Relaxed crystal structures

Li2Mn2F7 (P-1), relaxed in r2SCAN+U:
{"group": "P-1", "cell": {"a": 5.359, "b": 6.676, "c": 8.554, "alpha": 68.43, "beta": 76.64, "gamma": 84.79}, "sites": [["Li", "2i", 0.137, 0.0196, 0.2634], ["Li", "2i", 0.3267, 0.7392, 0.9051], ["Mn", "2i", 0.2063, 0.4741, 0.3396], ["Mn", "2i", 0.2697, 0.2538, 0.8414], ["F", "2i", 0.0988, 0.206, 0.3864], ["F", "2i", 0.1023, 0.5912, 0.1208], ["F", "2i", 0.1389, -0.0139, 0.8296], ["F", "2i", 0.1888, 0.4043, 0.5803], ["F", "2i", 0.3229, 0.7477, 0.2999], ["F", "2i", 0.3771, 0.171, 0.068], ["F", "2i", 0.4272, 0.5656, 0.7755]]}

Cs2MnF5 (P4/mmm), relaxed in r2SCAN+U:
{"group": "P4/mmm", "cell": {"a": 6.381, "c": 4.267}, "sites": [["Cs", "2e", 0, 0.5, 0.5], ["Mn", "1a", 0, 0, 0], ["F", "1b", 0, 0, 0.5], ["F", "4j", 0.2068, 0.2068, 0]]}

KMn2F7 (Cmce), relaxed in r2SCAN+U:
{"group": "Cmce", "cell": {"a": 15.115, "b": 5.75, "c": 5.75}, "sites": [["K", "4b", 0.5, 0, 0], ["Mn", "8d", 0.1327, 0, 0], ["F", "4a", 0, 0, 0], ["F", "8d", 0.2473, 0, 0], ["F", "16g", 0.1169, 0.2316, 0.2315]]}

Cs3Na2Mn2F9 (I4/mmm), relaxed in r2SCAN+U:
{"group": "I4/mmm", "cell": {"a": 4.325, "c": 28.523}, "sites": [["Cs", "2b", 0, 0, 0.5], ["Cs", "4e", 0, 0, 0.3457], ["Na", "4e", 0, 0, 0.2274], ["Mn", "4e", 0, 0, 0.0759], ["F", "2a", 0, 0, 0], ["F", "8g", 0, 0.5, 0.0768], ["F", "4e", 0, 0, 0.1495], ["F", "4d", 0, 0.5, 0.25]]}

RbMnF3 (Pm-3m), relaxed in r2SCAN+U:
{"group": "Pm-3m", "cell": {"a": 4.244}, "sites": [["Rb", "1b", 0.5, 0.5, 0.5], ["Mn", "1a", 0, 0, 0], ["F", "3d", 0.5, 0, 0]]}

Rb3LiMn2InF11 (P4/nmm), relaxed in r2SCAN+U:
{"group": "P4/nmm", "origin": 2, "cell": {"a": 4.172, "c": 29.795}, "sites": [["Rb", "2c", 0.25, 0.25, 0.919], ["Rb", "2c", 0.25, 0.25, 0.7765], ["Rb", "2c", 0.25, 0.25, 0.6355], ["Li", "2c", 0.25, 0.25, 0.0188], ["Mn", "2c", 0.25, 0.25, 0.1517], ["Mn", "2c", 0.25, 0.25, 0.2958], ["In", "2c", 0.25, 0.25, 0.4435], ["F", "2a", 0.75, 0.25, 0], ["F", "2c", 0.25, 0.25, 0.0803], ["F", "2c", 0.25, 0.25, 0.2238], ["F", "2c", 0.25, 0.25, 0.369], ["F", "2c", 0.25, 0.25, 0.5094], ["F", "4f", 0.75, 0.25, 0.1519], ["F", "4f", 0.75, 0.25, 0.2948], ["F", "4f", 0.75, 0.25, 0.4281]]}

InF3 (R-3c), no spin, relaxed in r2SCAN+U:
{"group": "R-3c", "cell": {"a": 5.304, "c": 14.592}, "sites": [["In", "6b", 0, 0, 0], ["F", "18e", 0.6322, 0, 0.25]]}

Rb3LiMn2ScF11 (P4/nmm), relaxed in r2SCAN+U:
{"group": "P4/nmm", "origin": 2, "cell": {"a": 4.147, "c": 29.917}, "sites": [["Rb", "2c", 0.25, 0.25, 0.9193], ["Rb", "2c", 0.25, 0.25, 0.7766], ["Rb", "2c", 0.25, 0.25, 0.6352], ["Li", "2c", 0.25, 0.25, 0.0187], ["Mn", "2c", 0.25, 0.25, 0.1516], ["Mn", "2c", 0.25, 0.25, 0.2957], ["Sc", "2c", 0.25, 0.25, 0.4424], ["F", "2a", 0.75, 0.25, 0], ["F", "2c", 0.25, 0.25, 0.0801], ["F", "2c", 0.25, 0.25, 0.2237], ["F", "2c", 0.25, 0.25, 0.3686], ["F", "2c", 0.25, 0.25, 0.5042], ["F", "4f", 0.75, 0.25, 0.1517], ["F", "4f", 0.75, 0.25, 0.2949], ["F", "4f", 0.75, 0.25, 0.4304]]}

Rb3LiMn2ScF11 (Fmmm), relaxed in r2SCAN+U:
{"group": "Fmmm", "cell": {"a": 5.826, "b": 5.909, "c": 59.64}, "sites": [["Rb", "8i", 0, 0, 0.4324], ["Rb", "8i", 0, 0, 0.362], ["Rb", "8i", 0, 0, 0.2905], ["Li", "8i", 0, 0, 0.2406], ["Mn", "8i", 0, 0, 0.174], ["Mn", "8i", 0, 0, 0.1016], ["Sc", "8i", 0, 0, 0.0281], ["F", "8f", 0.25, 0.25, 0.25], ["F", "8i", 0, 0, 0.2098], ["F", "8i", 0, 0, 0.1378], ["F", "8i", 0, 0, 0.0648], ["F", "8g", 0.2009, 0, 0], ["F", "16j", 0.25, 0.25, 0.1739], ["F", "16j", 0.25, 0.25, 0.1022], ["F", "16j", 0.25, 0.25, 0.0358]]}

Rb3LiMn2ScF11 (C2/m), relaxed in r2SCAN+U:
{"group": "C2/m", "cell": {"a": 8.571, "b": 8.256, "c": 15.016, "beta": 98.2}, "sites": [["Rb", "4g", 0, 0.2525, 0], ["Rb", "8j", 0.0699, 0.2521, 0.2788], ["Li", "4i", 0.7945, 0, 0.144], ["Sc", "4i", 0.2816, 0, 0.1355], ["Mn", "4i", 0.3534, 0, 0.4213], ["Mn", "4i", 0.8557, 0, 0.4149], ["F", "4i", 0.2477, 0, 0.0007], ["F", "4i", 0.0461, 0, 0.1388], ["F", "4i", 0.5172, 0, 0.1391], ["F", "8j", 0.2833, 0.2442, 0.1378], ["F", "4i", 0.3155, 0, 0.2744], ["F", "4i", 0.8215, 0, 0.2752], ["F", "4i", 0.1096, 0, 0.4365], ["F", "4i", 0.6075, 0, 0.4326], ["F", "8j", 0.3518, 0.2479, 0.4073]]}

Cs4Mn3(AsF6)F9 (P4/nmm), relaxed in r2SCAN+U:
{"group": "P4/nmm", "origin": 2, "cell": {"a": 6.126, "c": 21.06}, "sites": [["Cs", "4f", 0.75, 0.25, 0.1042], ["Cs", "4f", 0.75, 0.25, 0.3216], ["Mn", "2c", 0.25, 0.25, 0.9979], ["Mn", "2c", 0.25, 0.25, 0.1993], ["Mn", "2c", 0.25, 0.25, 0.7925], ["As", "2c", 0.25, 0.25, 0.4309], ["F", "4d", 0, 0, 0], ["F", "2c", 0.25, 0.25, 0.0995], ["F", "2c", 0.25, 0.25, 0.895], ["F", "8j", 0.0086, 0.0086, 0.2074], ["F", "2c", 0.25, 0.25, 0.6991], ["F", "2c", 0.25, 0.25, 0.3431], ["F", "8j", 0.0502, 0.0502, 0.4256], ["F", "2c", 0.25, 0.25, 0.5112]]}

Cs4Mn3(AsF6)F9 (Cmcm), relaxed in r2SCAN+U:
{"group": "Cmcm", "cell": {"a": 6.749, "b": 47.02, "c": 5.547}, "sites": [["Cs", "4c", 0, 0.0766, 0.25], ["Cs", "4c", 0, 0.687, 0.25], ["Cs", "4c", 0, 0.4636, 0.25], ["Cs", "4c", 0, 0.8468, 0.25], ["Mn", "4a", 0, 0, 0], ["Mn", "8f", 0, 0.6127, -0.0002], ["As", "4c", 0, 0.2219, 0.25], ["F", "4c", 0, 0.966, 0.25], ["F", "4c", 0, 0.5787, 0.25], ["F", "4c", 0, 0.3527, 0.25], ["F", "8g", 0.2085, 0.0168, 0.25], ["F", "8g", 0.2092, 0.6291, 0.25], ["F", "8g", 0.209, 0.4035, 0.25], ["F", "4c", 0, 0.1836, 0.25], ["F", "4c", 0, 0.2582, 0.25], ["F", "16h", 0.1803, 0.2202, 0.0273]]}

Cs4Mn3(AsF6)F9 (Pmmn), relaxed in r2SCAN+U:
{"group": "Pmmn", "origin": 2, "cell": {"a": 6.061, "b": 6.073, "c": 23.657}, "sites": [["Cs", "2a", 0.25, 0.25, 0.0918], ["Cs", "2a", 0.25, 0.25, 0.2759], ["Cs", "2a", 0.25, 0.25, 0.9051], ["Cs", "2b", 0.25, 0.75, 0.3958], ["Mn", "2b", 0.25, 0.75, 0.003], ["Mn", "2b", 0.25, 0.75, 0.1891], ["Mn", "2b", 0.25, 0.75, 0.8232], ["As", "2b", 0.25, 0.75, 0.5986], ["F", "2b", 0.25, 0.75, 0.0951], ["F", "2b", 0.25, 0.75, 0.275], ["F", "2b", 0.25, 0.75, 0.5252], ["F", "2b", 0.25, 0.75, 0.6724], ["F", "2b", 0.25, 0.75, 0.9114], ["F", "4c", 0, 0, 0], ["F", "4e", 0.25, 0.0354, 0.5987], ["F", "4f", 0.0376, 0.25, 0.4009], ["F", "8g", 0.0017, 0.5124, 0.8144]]}

Cs4Mn3(AsF6)F9 (P21/m), relaxed in r2SCAN+U:
{"group": "P2_1/m", "cell": {"a": 6.026, "b": 6.059, "c": 23.106, "beta": 91.81}, "sites": [["Cs", "2e", 0.1898, 0.25, 0.5929], ["Cs", "2e", 0.7145, 0.25, 0.7159], ["Cs", "2e", 0.7385, 0.25, 0.9056], ["Cs", "2e", 0.7617, 0.25, 0.0975], ["Mn", "2e", 0.2262, 0.25, 0.8054], ["Mn", "2e", 0.2496, 0.25, 0.9969], ["Mn", "2e", 0.2717, 0.25, 0.1814], ["As", "2e", 0.3134, 0.25, 0.4119], ["F", "2a", 0, 0, 0], ["F", "2b", 0.5, 0, 0], ["F", "2e", 0.0585, 0.25, 0.4459], ["F", "2e", 0.1753, 0.25, 0.3445], ["F", "2e", 0.2154, 0.25, 0.7172], ["F", "2e", 0.2382, 0.25, 0.9024], ["F", "2e", 0.261, 0.25, 0.0911], ["F", "2e", 0.4504, 0.25, 0.4789], ["F", "2e", 0.5675, 0.25, 0.3783], ["F", "4f", 0.0353, 0.0014, 0.1908], ["F", "4f", 0.3112, 0.5375, 0.4114], ["F", "4f", 0.4889, 0.5017, 0.8091]]}
